Relaxed structures: Fm-3m Ag(100) on Pnma PtSi(011)

10 cells of Ag(100) on 2 of PtSi(011), with [011] along [100]; the film is strained by −2.8% and −3.8% in the plane and +4.4% along its normal. The learned potential PET-MAD placed the film on the substrate, for up to three pairs of terminations. DFT then relaxed up to 6 Å on each side of the interface, with the rest of the substrate held and the rest of the film rigid, and the same atoms of each slab alone.

The interface (Ag60Pt32Si32), relaxed in r2SCAN+rVV10:
124
Lattice="5.6106 0 0 0 13.8836 0 0 0 38.4" pbc="T T F"
Si 4.641 3.049 7.443
Si 3.775 6.523 7.448
Si 4.641 9.991 7.443
Si 3.775 13.465 7.448
Pt 2.801 1.65 8.257
Pt 5.607 5.12 8.26
Pt 2.801 8.592 8.257
Pt 5.607 12.062 8.26
Pt 5.565 1.035 8.495
Pt 2.845 4.506 8.49
Pt 5.565 7.977 8.495
Pt 2.845 11.448 8.49
Si 1.015 3.086 9.221
Si 1.785 6.557 9.226
Si 1.015 10.027 9.221
Si 1.785 13.499 9.226
Si 3.838 1.318 10.373
Si 4.578 4.788 10.376
Si 3.838 8.26 10.373
Si 4.578 11.73 10.376
Pt 2.805 3.368 11.243
Pt 5.609 6.839 11.246
Pt 2.805 10.31 11.243
Pt 5.609 13.781 11.246
Pt 0.022 2.785 11.507
Pt 2.782 6.256 11.505
Pt 0.022 9.727 11.507
Pt 2.782 13.198 11.505
Si 1.81 1.371 12.38
Si 0.995 4.842 12.38
Si 1.81 8.313 12.38
Si 0.995 11.784 12.38
Si 3.813 3.124 13.446
Si 4.596 6.592 13.443
Si 3.815 10.065 13.441
Si 4.601 13.537 13.445
Pt 5.595 1.707 14.292
Pt 2.824 5.177 14.308
Pt 5.582 8.651 14.302
Pt 2.821 12.124 14.288
Pt 2.803 1.133 14.571
Pt 0.007 4.598 14.551
Pt 2.789 8.071 14.558
Pt 0.002 11.547 14.571
Si 1.028 6.645 15.437
Si 1.754 10.12 15.415
Si 1.057 13.593 15.436
Si 1.76 3.175 15.455
Si 4.591 1.432 16.58
Si 3.803 4.899 16.585
Si 4.614 8.364 16.582
Si 3.787 11.845 16.579
Pt 0.035 3.498 17.316
Pt 2.755 6.969 17.3
Pt 0.018 10.43 17.323
Pt 2.767 0.018 17.372
Pt 2.801 9.797 17.511
Pt 5.591 13.272 17.517
Pt 2.821 2.873 17.57
Pt 5.582 6.338 17.556
Si 0.966 1.473 18.379
Si 1.816 4.974 18.401
Si 1.79 11.855 18.413
Si 0.995 8.422 18.47
Ag 0.045 4.306 20.23
Ag 2.741 7.08 20.232
Ag 5.165 9.897 20.166
Ag 2.66 1.501 20.307
Ag 5.5 7.095 20.382
Ag 2.419 9.889 20.357
Ag 0.244 12.618 20.37
Ag 3.111 12.637 20.36
Ag 5.404 1.507 20.506
Ag 2.912 4.261 20.468
Ag 4.002 8.465 22.442
Ag 1.418 0.151 22.545
Ag 1.331 2.929 22.518
Ag 4.142 2.906 22.544
Ag 1.4 5.706 22.475
Ag 4.217 5.7 22.487
Ag 1.204 8.485 22.486
Ag 4.202 11.207 22.502
Ag 4.198 0.104 22.553
Ag 1.379 11.26 22.557
Ag 2.762 4.311 24.649
Ag 2.73 7.079 24.64
Ag 5.535 7.082 24.638
Ag 2.724 9.846 24.646
Ag 2.761 1.53 24.672
Ag 5.565 1.527 24.669
Ag 5.569 4.311 24.656
Ag 5.522 9.845 24.66
Ag 2.787 12.623 24.676
Ag 5.586 12.63 24.668
Ag 1.349 0.137 26.802
Ag 4.155 0.137 26.802
Ag 1.349 2.913 26.802
Ag 4.155 2.913 26.802
Ag 1.349 5.69 26.802
Ag 4.155 5.69 26.802
Ag 1.349 8.467 26.802
Ag 4.155 8.467 26.802
Ag 1.349 11.243 26.802
Ag 4.155 11.243 26.802
Ag 2.748 1.518 28.936
Ag 5.553 1.518 28.936
Ag 2.748 4.294 28.936
Ag 5.553 4.294 28.936
Ag 2.748 7.071 28.936
Ag 5.553 7.071 28.936
Ag 2.748 9.848 28.936
Ag 5.553 9.848 28.936
Ag 2.748 12.624 28.936
Ag 5.553 12.624 28.936
Ag 1.344 0.131 31.043
Ag 4.15 0.131 31.043
Ag 1.344 2.907 31.043
Ag 4.15 2.907 31.043
Ag 1.344 5.684 31.043
Ag 4.15 5.684 31.043
Ag 1.344 8.461 31.043
Ag 4.15 8.461 31.043
Ag 1.344 11.237 31.043
Ag 4.15 11.237 31.043

The strained slab of Fm-3m Ag(100) alone (Ag60), relaxed in r2SCAN+rVV10:
60
Lattice="5.6106 0 0 0 13.8836 0 0 0 24" pbc="T T F"
Ag 2.742 1.523 6.694
Ag 5.548 1.523 6.694
Ag 2.742 4.299 6.694
Ag 5.548 4.299 6.694
Ag 2.742 7.076 6.694
Ag 5.548 7.076 6.694
Ag 2.742 9.853 6.694
Ag 5.548 9.853 6.694
Ag 2.742 12.63 6.694
Ag 5.548 12.63 6.694
Ag 1.341 0.133 8.801
Ag 4.146 0.133 8.801
Ag 1.341 2.91 8.801
Ag 4.146 2.91 8.801
Ag 1.341 5.687 8.801
Ag 4.146 5.687 8.801
Ag 1.341 8.463 8.801
Ag 4.146 8.463 8.801
Ag 1.341 11.24 8.801
Ag 4.146 11.24 8.801
Ag 2.744 1.522 10.935
Ag 5.55 1.522 10.935
Ag 2.744 4.299 10.935
Ag 5.55 4.299 10.935
Ag 2.744 7.076 10.935
Ag 5.55 7.076 10.935
Ag 2.744 9.852 10.935
Ag 5.55 9.852 10.935
Ag 2.744 12.629 10.935
Ag 5.55 12.629 10.935
Ag 1.343 0.135 13.065
Ag 4.148 0.135 13.065
Ag 1.343 2.912 13.065
Ag 4.148 2.912 13.065
Ag 1.343 5.689 13.065
Ag 4.148 5.689 13.065
Ag 1.343 8.465 13.065
Ag 4.148 8.465 13.065
Ag 1.343 11.242 13.065
Ag 4.148 11.242 13.065
Ag 2.741 1.516 15.199
Ag 5.546 1.516 15.199
Ag 2.741 4.293 15.199
Ag 5.546 4.293 15.199
Ag 2.741 7.07 15.199
Ag 5.546 7.07 15.199
Ag 2.741 9.846 15.199
Ag 5.546 9.846 15.199
Ag 2.741 12.623 15.199
Ag 5.546 12.623 15.199
Ag 1.338 0.129 17.306
Ag 4.143 0.129 17.306
Ag 1.338 2.906 17.306
Ag 4.143 2.906 17.306
Ag 1.338 5.683 17.306
Ag 4.143 5.683 17.306
Ag 1.338 8.459 17.306
Ag 4.143 8.459 17.306
Ag 1.338 11.236 17.306
Ag 4.143 11.236 17.306
